Relaxed structures from a DFT study of S on Co's site at the basal ⟨a⟩ edge dislocation in Co (P63/mmc)

They can include metastable forms and reference structures, such as a clean host or a free molecule. Learned potentials proposed many of the starting structures, and made any amorphous part.

The defect in the dipole's cell (Co743S, net moment 1232.6 μB), relaxed in RPBE with the first 496 atoms held:
744
Lattice="39.1538 0 0 0.0682 24.4975 2.1788 0 0 8.7151" pbc="T T T"
Co 9.427 5.296 0.511
Co 12.111 5.293 0.528
Co 4.012 5.225 0.642
Co 6.728 5.303 0.561
Co 14.832 5.261 0.603
Co 19.924 0.987 0.742
Co 1.569 1.085 0.725
Co 17.309 1.12 0.718
Co 4.181 1.202 0.7
Co 14.694 1.227 0.691
Co 6.795 1.272 0.68
Co 9.428 1.291 0.673
Co 12.07 1.279 0.676
Co 25.227 4.828 0.71
Co 27.77 4.785 0.712
Co 30.311 4.782 0.713
Co 32.853 4.818 0.712
Co 22.678 4.904 0.705
Co 35.397 4.888 0.71
Co 20.113 5.01 0.694
Co 37.952 4.985 0.704
Co 1.378 5.101 0.686
Co 17.511 5.135 0.667
Co 25.126 0.775 0.777
Co 22.529 0.862 0.76
Co 5.88 9.446 0.857
Co 10.704 9.447 0.927
Co 8.297 9.457 0.914
Co 13.114 9.45 0.887
Co 8.098 3.301 1.234
Co 10.758 3.294 1.22
Co 2.815 3.167 1.345
Co 16.056 3.208 1.316
Co 5.452 3.277 1.287
Co 13.414 3.287 1.257
Co 29.032 2.748 1.447
Co 23.881 2.838 1.432
Co 26.457 2.773 1.443
Co 31.605 2.765 1.446
Co 21.295 2.939 1.408
Co 36.756 2.914 1.421
Co 0.197 3.033 1.391
Co 18.688 3.068 1.37
Co 26.546 6.84 1.409
Co 29.05 6.818 1.407
Co 31.555 6.834 1.409
Co 24.046 6.899 1.417
Co 34.058 6.886 1.416
Co 21.556 6.989 1.432
Co 36.555 6.968 1.428
Co 39.034 7.077 1.449
Co 24.162 10.996 1.392
Co 21.711 11.099 1.433
Co 21.816 15.221 1.413
Co 19.091 7.109 1.463
Co 2.326 7.209 1.496
Co 16.668 7.256 1.538
Co 19.27 11.233 1.478
Co 16.831 11.371 1.524
Co 19.377 15.364 1.459
Co 16.923 15.485 1.489
Co 7.018 15.61 1.521
Co 9.498 15.634 1.53
Co 11.977 15.621 1.527
Co 14.454 15.571 1.511
Co 4.726 7.351 1.606
Co 4.603 11.448 1.552
Co 7.053 11.51 1.598
Co 9.497 11.519 1.625
Co 11.937 11.513 1.614
Co 14.385 11.471 1.573
Co 7.105 7.394 1.748
Co 14.284 7.38 1.679
Co 9.499 7.357 1.81
Co 11.901 7.366 1.789
Co 8.084 5.301 2.708
Co 10.768 5.293 2.689
Co 13.466 5.29 2.739
Co 2.685 5.163 2.847
Co 16.184 5.202 2.819
Co 5.364 5.279 2.782
Co 24.104 8.946 2.848
Co 26.58 8.887 2.831
Co 24.179 13.047 2.793
Co 21.736 13.16 2.842
Co 21.909 17.282 2.842
Co 23.828 0.813 2.948
Co 21.228 0.921 2.93
Co 2.875 1.147 2.892
Co 18.617 1.054 2.909
Co 5.487 1.244 2.867
Co 16.001 1.18 2.883
Co 8.109 1.286 2.854
Co 10.75 1.288 2.852
Co 13.384 1.26 2.861
Co 26.499 4.802 2.89
Co 29.041 4.779 2.891
Co 31.582 4.795 2.891
Co 34.124 4.849 2.89
Co 23.953 4.862 2.887
Co 36.673 4.933 2.886
Co 0.084 5.042 2.875
Co 21.398 4.954 2.88
Co 18.818 5.07 2.862
Co 21.639 9.041 2.872
Co 19.189 9.169 2.905
Co 2.234 9.27 2.934
Co 19.297 13.301 2.887
Co 16.854 13.429 2.932
Co 19.474 17.422 2.902
Co 17 17.535 2.927
Co 14.507 17.618 2.94
Co 6.996 17.656 2.944
Co 9.501 17.681 2.947
Co 12.005 17.668 2.946
Co 17.234 21.588 2.938
Co 4.356 21.657 2.92
Co 6.929 21.723 2.91
Co 12.077 21.736 2.91
Co 14.652 21.68 2.919
Co 9.502 21.751 2.907
Co 26.424 0.747 2.964
Co 16.754 9.315 2.956
Co 4.665 9.403 2.997
Co 14.325 9.43 3.032
Co 4.591 13.5 2.958
Co 14.402 13.522 2.971
Co 7.047 13.562 2.987
Co 9.499 13.581 2.998
Co 11.949 13.57 2.994
Co 22.46 21.324 3.022
Co 19.834 21.465 2.972
Co 9.501 9.449 3.107
Co 7.091 9.462 3.068
Co 11.908 9.45 3.091
Co 6.774 3.299 3.437
Co 9.428 3.297 3.399
Co 12.088 3.293 3.412
Co 1.503 3.099 3.549
Co 17.375 3.14 3.523
Co 4.133 3.23 3.496
Co 14.736 3.26 3.465
Co 25.169 2.801 3.617
Co 27.744 2.755 3.625
Co 30.319 2.752 3.626
Co 22.59 2.884 3.6
Co 35.466 2.864 3.609
Co 19.995 3.001 3.57
Co 38.051 2.971 3.586
Co 27.798 6.824 3.586
Co 30.302 6.821 3.586
Co 22.799 6.94 3.602
Co 25.295 6.865 3.591
Co 32.807 6.855 3.591
Co 35.308 6.923 3.6
Co 20.319 7.046 3.622
Co 37.798 7.02 3.615
Co 1.109 7.141 3.646
Co 22.936 11.042 3.591
Co 25.389 10.961 3.555
Co 20.49 11.164 3.634
Co 23.031 15.149 3.56
Co 20.598 15.294 3.617
Co 15.861 19.616 3.647
Co 5.689 19.667 3.643
Co 8.231 19.712 3.642
Co 10.772 19.718 3.642
Co 13.314 19.685 3.644
Co 21.213 23.411 3.63
Co 18.601 23.545 3.607
Co 3.012 23.633 3.595
Co 5.606 23.722 3.579
Co 13.402 23.739 3.573
Co 15.998 23.662 3.589
Co 8.2 23.768 3.565
Co 10.802 23.773 3.561
Co 17.873 7.18 3.671
Co 3.531 7.281 3.721
Co 18.051 11.304 3.68
Co 3.38 11.396 3.708
Co 15.61 11.429 3.727
Co 18.152 15.428 3.654
Co 15.69 15.533 3.68
Co 5.779 15.585 3.692
Co 8.258 15.627 3.706
Co 10.738 15.632 3.709
Co 13.216 15.601 3.699
Co 23.664 19.266 3.73
Co 21.01 19.397 3.677
Co 18.421 19.517 3.656
Co 23.829 23.294 3.657
Co 15.473 7.331 3.782
Co 5.828 11.487 3.755
Co 8.277 11.519 3.794
Co 10.717 11.517 3.803
Co 13.16 11.499 3.775
Co 5.916 7.396 3.861
Co 13.095 7.382 3.925
Co 8.299 7.373 3.97
Co 10.701 7.354 3.988
Co 6.728 5.302 4.919
Co 9.427 5.296 4.868
Co 12.111 5.294 4.886
Co 14.694 1.227 5.049
Co 6.795 1.272 5.037
Co 9.428 1.291 5.031
Co 12.07 1.279 5.034
Co 1.378 5.101 5.043
Co 17.511 5.135 5.024
Co 4.011 5.226 4.999
Co 14.831 5.261 4.96
Co 25.342 8.911 5.017
Co 27.82 8.871 5.004
Co 22.87 8.989 5.038
Co 22.956 13.097 4.997
Co 20.517 13.23 5.044
Co 23.109 17.205 4.966
Co 25.126 0.775 5.135
Co 22.529 0.862 5.118
Co 19.924 0.987 5.099
Co 1.569 1.085 5.083
Co 17.309 1.12 5.075
Co 4.181 1.202 5.058
Co 25.227 4.828 5.067
Co 27.77 4.785 5.07
Co 30.311 4.782 5.07
Co 32.853 4.818 5.07
Co 22.678 4.904 5.063
Co 35.397 4.888 5.068
Co 20.113 5.01 5.052
Co 37.952 4.985 5.061
Co 20.412 9.102 5.065
Co 1.014 9.201 5.09
Co 17.97 9.241 5.106
Co 3.45 9.34 5.14
Co 18.077 13.368 5.088
Co 15.628 13.481 5.131
Co 20.697 17.355 5.057
Co 18.241 17.482 5.096
Co 5.744 17.63 5.119
Co 13.257 17.647 5.123
Co 15.755 17.58 5.113
Co 8.248 17.673 5.125
Co 10.753 17.679 5.126
Co 18.531 21.53 5.132
Co 15.941 21.639 5.106
Co 5.642 21.695 5.093
Co 8.215 21.742 5.087
Co 10.789 21.749 5.087
Co 13.364 21.713 5.092
Co 5.88 9.446 5.214
Co 15.539 9.382 5.171
Co 13.114 9.45 5.245
Co 5.819 13.536 5.153
Co 8.274 13.576 5.174
Co 10.724 13.579 5.176
Co 13.175 13.552 5.164
Co 23.78 21.263 5.231
Co 21.144 21.395 5.174
Co 10.704 9.447 5.285
Co 8.297 9.457 5.272
Co 5.452 3.278 5.645
Co 8.099 3.301 5.591
Co 10.759 3.294 5.577
Co 13.414 3.287 5.615
Co 0.197 3.033 5.748
Co 18.688 3.068 5.727
Co 2.815 3.167 5.703
Co 16.056 3.208 5.674
Co 24.162 10.996 5.749
Co 6.902 23.75 5.75
Co 9.5 23.775 5.739
Co 12.103 23.761 5.744
Co 29.031 2.748 5.805
Co 23.881 2.838 5.789
Co 26.457 2.773 5.801
Co 31.605 2.765 5.803
Co 21.295 2.939 5.766
Co 36.756 2.914 5.778
Co 26.546 6.84 5.767
Co 29.05 6.818 5.765
Co 31.555 6.834 5.767
Co 24.046 6.899 5.774
Co 34.058 6.886 5.774
Co 21.556 6.989 5.789
Co 36.555 6.968 5.786
Co 19.091 7.109 5.82
Co 39.034 7.077 5.806
Co 21.711 11.099 5.791
Co 19.27 11.233 5.835
Co 21.816 15.221 5.771
Co 19.377 15.364 5.816
Co 16.923 15.485 5.847
Co 19.71 19.459 5.843
Co 17.138 19.57 5.829
Co 6.96 19.694 5.821
Co 9.501 19.72 5.82
Co 12.043 19.706 5.822
Co 14.587 19.655 5.824
Co 22.522 23.348 5.822
Co 25.137 23.254 5.847
Co 19.906 23.478 5.797
Co 17.298 23.608 5.777
Co 4.309 23.683 5.766
Co 14.7 23.706 5.76
Co 2.326 7.209 5.854
Co 16.668 7.256 5.895
Co 4.603 11.448 5.91
Co 16.831 11.371 5.882
Co 14.385 11.471 5.93
Co 7.018 15.61 5.879
Co 9.498 15.634 5.888
Co 11.977 15.621 5.884
Co 14.454 15.571 5.869
Co 22.325 19.331 5.877
Co 4.726 7.352 5.964
Co 14.284 7.38 6.036
Co 7.053 11.51 5.956
Co 9.497 11.519 5.982
Co 11.937 11.513 5.972
Co 7.105 7.393 6.106
Co 11.901 7.366 6.147
Co 9.498 7.357 6.167
Co 10.768 5.293 7.047
Co 5.364 5.28 7.14
Co 8.084 5.301 7.065
Co 13.467 5.29 7.097
Co 2.875 1.147 7.249
Co 5.487 1.244 7.225
Co 16.001 1.18 7.24
Co 8.109 1.286 7.211
Co 10.75 1.288 7.21
Co 13.385 1.26 7.218
Co 26.499 4.802 7.247
Co 29.041 4.779 7.249
Co 31.582 4.795 7.249
Co 34.124 4.849 7.248
Co 23.953 4.862 7.244
Co 36.673 4.933 7.244
Co 0.084 5.042 7.233
Co 21.398 4.954 7.237
Co 18.818 5.07 7.22
Co 2.685 5.163 7.205
Co 16.184 5.202 7.176
Co 24.104 8.946 7.205
Co 26.58 8.887 7.188
Co 21.639 9.041 7.229
Co 24.179 13.047 7.151
Co 21.736 13.16 7.199
Co 19.297 13.3 7.245
Co 21.909 17.282 7.2
Co 26.424 0.747 7.322
Co 23.828 0.813 7.305
Co 21.228 0.921 7.288
Co 18.617 1.054 7.266
Co 19.189 9.169 7.262
Co 2.234 9.27 7.291
Co 16.754 9.314 7.314
Co 16.854 13.429 7.289
Co 4.591 13.5 7.315
Co 14.402 13.522 7.328
Co 7.047 13.562 7.345
Co 19.474 17.422 7.259
Co 17.001 17.535 7.285
Co 14.507 17.618 7.297
Co 6.996 17.656 7.302
Co 9.501 17.681 7.305
Co 12.005 17.668 7.304
Co 19.834 21.465 7.33
Co 17.234 21.588 7.296
Co 4.356 21.658 7.278
Co 6.929 21.723 7.268
Co 12.077 21.736 7.267
Co 14.652 21.68 7.276
Co 9.502 21.751 7.265
Co 4.665 9.403 7.354
Co 14.325 9.43 7.389
Co 7.091 9.461 7.426
Co 11.908 9.45 7.449
Co 9.499 13.581 7.356
Co 11.949 13.57 7.351
Co 22.461 21.324 7.38
Co 9.501 9.449 7.464
Co 6.773 3.299 7.794
Co 9.428 3.296 7.756
Co 12.088 3.293 7.769
Co 14.736 3.26 7.823
Co 19.995 3.001 7.927
Co 38.051 2.971 7.944
Co 1.503 3.099 7.906
Co 17.375 3.14 7.881
Co 4.133 3.23 7.853
Co 27.798 6.824 7.944
Co 30.302 6.821 7.944
Co 25.295 6.865 7.948
Co 32.807 6.855 7.948
Co 22.936 11.042 7.948
Co 25.389 10.961 7.912
Co 23.031 15.149 7.917
Co 5.605 23.722 7.937
Co 13.402 23.739 7.93
Co 15.998 23.662 7.947
Co 8.2 23.768 7.922
Co 10.802 23.773 7.919
Co 25.169 2.801 7.975
Co 27.744 2.755 7.982
Co 30.319 2.752 7.983
Co 22.59 2.884 7.958
Co 35.466 2.864 7.967
Co 22.799 6.94 7.959
Co 35.308 6.923 7.958
Co 20.319 7.046 7.98
Co 37.798 7.02 7.973
Co 1.109 7.141 8.003
Co 17.873 7.18 8.028
Co 20.49 11.164 7.992
Co 18.051 11.304 8.037
Co 20.598 15.294 7.975
Co 18.152 15.428 8.011
Co 15.69 15.532 8.037
Co 5.779 15.585 8.049
Co 21.01 19.397 8.035
Co 18.421 19.517 8.013
Co 15.861 19.616 8.005
Co 5.689 19.667 8
Co 8.231 19.712 7.999
Co 10.772 19.718 8
Co 13.314 19.685 8.001
Co 23.829 23.294 8.014
Co 21.214 23.411 7.987
Co 18.601 23.545 7.965
Co 3.012 23.633 7.953
Co 3.531 7.281 8.078
Co 15.473 7.33 8.139
Co 3.38 11.396 8.066
Co 15.61 11.429 8.085
Co 5.828 11.487 8.112
Co 13.16 11.5 8.132
Co 8.258 15.627 8.063
Co 10.738 15.632 8.067
Co 13.216 15.601 8.056
Co 23.664 19.265 8.088
Co 5.916 7.397 8.218
Co 8.276 11.519 8.152
Co 10.717 11.517 8.16
Co 8.298 7.372 8.327
Co 10.701 7.354 8.346
Co 13.095 7.382 8.282
Co 23.109 17.205 9.323
Co 25.342 8.911 9.374
Co 27.82 8.871 9.362
Co 22.87 8.989 9.395
Co 20.412 9.102 9.423
Co 1.014 9.201 9.448
Co 22.956 13.097 9.354
Co 20.517 13.23 9.401
Co 18.077 13.368 9.446
Co 20.697 17.355 9.415
Co 5.642 21.695 9.45
Co 8.215 21.742 9.444
Co 10.789 21.749 9.444
Co 13.364 21.713 9.449
Co 17.97 9.241 9.464
Co 3.45 9.34 9.498
Co 15.539 9.382 9.529
Co 5.819 13.536 9.511
Co 15.628 13.481 9.489
Co 8.274 13.576 9.531
Co 10.724 13.579 9.534
Co 13.175 13.551 9.521
Co 18.241 17.482 9.453
Co 5.744 17.63 9.477
Co 13.257 17.647 9.48
Co 15.755 17.58 9.471
Co 8.248 17.673 9.482
Co 10.753 17.679 9.484
Co 21.144 21.395 9.532
Co 18.531 21.53 9.49
Co 15.941 21.639 9.463
Co 23.78 21.263 9.588
Co 17.298 23.608 10.134
Co 4.309 23.683 10.124
Co 6.902 23.75 10.108
Co 14.7 23.706 10.117
Co 9.5 23.776 10.097
Co 12.103 23.761 10.102
Co 22.325 19.33 10.234
Co 19.71 19.459 10.2
Co 17.138 19.57 10.187
Co 6.96 19.694 10.178
Co 9.501 19.72 10.178
Co 12.043 19.706 10.179
Co 14.587 19.655 10.181
Co 22.522 23.348 10.18
Co 25.137 23.254 10.204
Co 19.906 23.478 10.154
Co 38.113 0.956 0.748
Co 27.723 0.732 0.791
Co 30.327 0.724 0.791
Co 32.923 0.76 0.779
Co 35.514 0.837 0.764
Co 24.245 15.09 1.341
Co 34.178 2.821 1.438
Co 26.615 10.937 1.364
Co 29.065 10.918 1.356
Co 31.516 10.928 1.362
Co 33.971 10.972 1.388
Co 36.425 11.074 1.43
Co 33.889 15.056 1.352
Co 36.333 15.195 1.416
Co 38.873 11.2 1.47
Co 2.16 11.334 1.509
Co 38.771 15.336 1.462
Co 2.071 15.456 1.485
Co 4.541 15.55 1.504
Co 29.126 17.144 2.532
Co 26.698 17.122 2.582
Co 31.547 17.131 2.554
Co 26.629 12.991 2.747
Co 29.072 12.983 2.727
Co 31.51 12.978 2.747
Co 24.307 17.139 2.715
S 33.869 17.15 2.695
Co 29.058 8.865 2.823
Co 31.538 8.879 2.829
Co 34.018 8.93 2.847
Co 33.967 13.008 2.792
Co 36.412 13.135 2.844
Co 34.219 0.795 2.949
Co 36.812 0.893 2.934
Co 0.264 1.021 2.915
Co 36.49 9.018 2.868
Co 38.946 9.135 2.895
Co 38.848 13.272 2.885
Co 2.138 13.399 2.921
Co 36.184 17.261 2.866
Co 38.643 17.394 2.908
Co 1.989 17.507 2.926
Co 4.49 17.596 2.936
Co 1.774 21.558 2.94
Co 29.025 0.726 2.973
Co 31.627 0.737 2.965
Co 35.693 21.286 3.031
Co 38.326 21.433 2.974
Co 25.099 21.223 3.079
Co 27.746 21.208 3.122
Co 30.399 21.211 3.121
Co 33.062 21.188 3.082
Co 27.875 15.052 3.426
Co 30.284 15.057 3.421
Co 27.841 10.925 3.536
Co 30.289 10.919 3.536
Co 32.69 14.987 3.485
Co 25.461 15.056 3.48
Co 32.892 2.788 3.622
Co 32.743 10.943 3.553
Co 35.202 11.014 3.591
Co 37.651 11.134 3.629
Co 35.121 15.082 3.578
Co 37.547 15.273 3.623
Co 3.143 19.589 3.646
Co 36.95 23.377 3.633
Co 0.41 23.511 3.613
Co 0.94 11.268 3.667
Co 0.841 15.401 3.652
Co 3.304 15.507 3.673
Co 34.466 19.175 3.732
Co 37.147 19.362 3.677
Co 0.584 19.485 3.655
Co 26.446 23.23 3.675
Co 29.083 23.214 3.681
Co 31.725 23.212 3.677
Co 34.337 23.266 3.661
Co 26.383 19.204 3.805
Co 29.055 19.207 3.839
Co 31.697 19.228 3.834
Co 27.892 17.139 4.721
Co 30.312 17.149 4.703
Co 25.496 17.113 4.817
Co 32.728 17.114 4.771
Co 25.404 13.012 4.947
Co 27.851 12.985 4.911
Co 30.29 12.985 4.909
Co 32.737 12.994 4.948
Co 30.298 8.868 5.004
Co 32.779 8.9 5.017
Co 35.255 8.969 5.037
Co 35.193 13.076 4.999
Co 37.633 13.2 5.043
Co 27.723 0.732 5.149
Co 32.922 0.76 5.136
Co 35.515 0.84 5.119
Co 38.115 0.958 5.103
Co 37.719 9.074 5.06
Co 0.918 13.335 5.081
Co 3.364 13.453 5.118
Co 35.097 17.158 5.056
Co 37.47 17.328 5.075
Co 0.76 17.453 5.097
Co 3.243 17.555 5.11
Co 0.48 21.499 5.132
Co 3.068 21.611 5.107
Co 30.327 0.727 5.15
Co 34.388 21.216 5.222
Co 37.023 21.366 5.175
Co 26.422 21.207 5.283
Co 29.079 21.208 5.308
Co 31.735 21.21 5.297
Co 26.671 15.048 5.627
Co 31.488 15.046 5.618
Co 29.081 15.057 5.594
Co 26.616 10.938 5.721
Co 29.066 10.921 5.712
Co 31.516 10.926 5.719
Co 33.973 10.974 5.749
Co 24.247 15.09 5.698
Co 33.909 15.052 5.712
Co 34.178 2.821 5.796
Co 36.428 11.073 5.79
Co 38.874 11.2 5.827
Co 36.35 15.182 5.793
Co 38.78 15.333 5.82
Co 2.075 15.455 5.843
Co 38.455 19.431 5.843
Co 1.869 19.541 5.829
Co 4.418 19.632 5.823
Co 35.644 23.316 5.825
Co 38.259 23.447 5.8
Co 1.712 23.575 5.782
Co 2.16 11.334 5.866
Co 4.541 15.55 5.862
Co 25.023 19.218 5.949
Co 35.846 19.306 5.88
Co 27.763 23.215 5.858
Co 30.405 23.213 5.859
Co 33.041 23.233 5.851
Co 27.729 19.204 6.011
Co 30.391 19.206 6.022
Co 33.109 19.207 5.955
Co 26.684 17.123 6.937
Co 29.085 17.149 6.886
Co 31.491 17.125 6.886
Co 26.628 12.991 7.104
Co 29.07 12.984 7.084
Co 31.509 12.978 7.099
Co 24.302 17.138 7.071
Co 33.852 17.126 7.069
Co 29.058 8.865 7.18
Co 31.539 8.879 7.188
Co 34.018 8.931 7.206
Co 36.489 9.018 7.226
Co 33.966 13.021 7.152
Co 36.407 13.131 7.207
Co 38.847 13.268 7.243
Co 36.233 17.258 7.247
Co 29.026 0.723 7.331
Co 31.627 0.738 7.323
Co 34.219 0.793 7.308
Co 36.812 0.894 7.292
Co 0.264 1.022 7.273
Co 38.946 9.135 7.252
Co 2.138 13.397 7.279
Co 38.672 17.393 7.272
Co 1.995 17.506 7.286
Co 4.491 17.596 7.295
Co 38.332 21.439 7.329
Co 1.776 21.56 7.297
Co 25.1 21.222 7.437
Co 33.066 21.21 7.439
Co 35.706 21.304 7.38
Co 27.748 21.206 7.481
Co 30.407 21.208 7.488
Co 32.69 15.022 7.828
Co 25.46 15.055 7.838
Co 27.874 15.051 7.783
Co 30.281 15.053 7.778
Co 27.841 10.924 7.893
Co 30.289 10.917 7.892
Co 32.742 10.949 7.91
Co 35.201 11.02 7.949
Co 35.115 15.135 7.931
Co 32.891 2.788 7.98
Co 37.653 11.133 7.987
Co 0.941 11.267 8.025
Co 37.553 15.266 7.983
Co 0.845 15.398 8.012
Co 3.305 15.506 8.032
Co 37.16 19.373 8.031
Co 0.588 19.488 8.013
Co 3.144 19.59 8.004
Co 26.447 23.228 8.033
Co 29.082 23.211 8.038
Co 31.725 23.216 8.036
Co 34.343 23.274 8.021
Co 36.955 23.386 7.991
Co 0.411 23.513 7.97
Co 34.502 19.25 8.077
Co 26.385 19.204 8.165
Co 29.068 19.207 8.203
Co 31.748 19.205 8.155
Co 27.869 17.138 9.086
Co 30.259 17.145 9.069
Co 32.603 17.086 9.08
Co 25.489 17.111 9.177
Co 25.404 13.011 9.305
Co 27.849 12.982 9.268
Co 30.288 12.974 9.264
Co 32.739 13.007 9.304
Co 30.298 8.868 9.361
Co 32.778 8.9 9.374
Co 35.255 8.969 9.394
Co 37.719 9.074 9.417
Co 35.183 13.086 9.356
Co 37.626 13.199 9.403
Co 0.914 13.335 9.44
Co 34.986 17.201 9.362
Co 37.428 17.329 9.438
Co 3.363 13.453 9.476
Co 0.747 17.453 9.459
Co 3.24 17.554 9.469
Co 37.025 21.379 9.531
Co 0.479 21.501 9.49
Co 3.067 21.612 9.465
Co 26.423 21.206 9.642
Co 31.754 21.181 9.646
Co 34.379 21.238 9.588
Co 29.081 21.204 9.669
Co 26.665 15.047 9.987
Co 31.465 15.025 9.973
Co 29.068 15.051 9.953
Co 1.713 23.575 10.14
Co 35.871 19.333 10.214
Co 38.457 19.431 10.201
Co 1.868 19.541 10.186
Co 4.417 19.632 10.18
Co 27.765 23.214 10.215
Co 30.41 23.206 10.212
Co 33.034 23.234 10.209
Co 35.646 23.314 10.186
Co 38.263 23.45 10.161
Co 25.024 19.219 10.306
Co 33.131 19.159 10.309
Co 27.736 19.205 10.369
Co 30.43 19.196 10.375
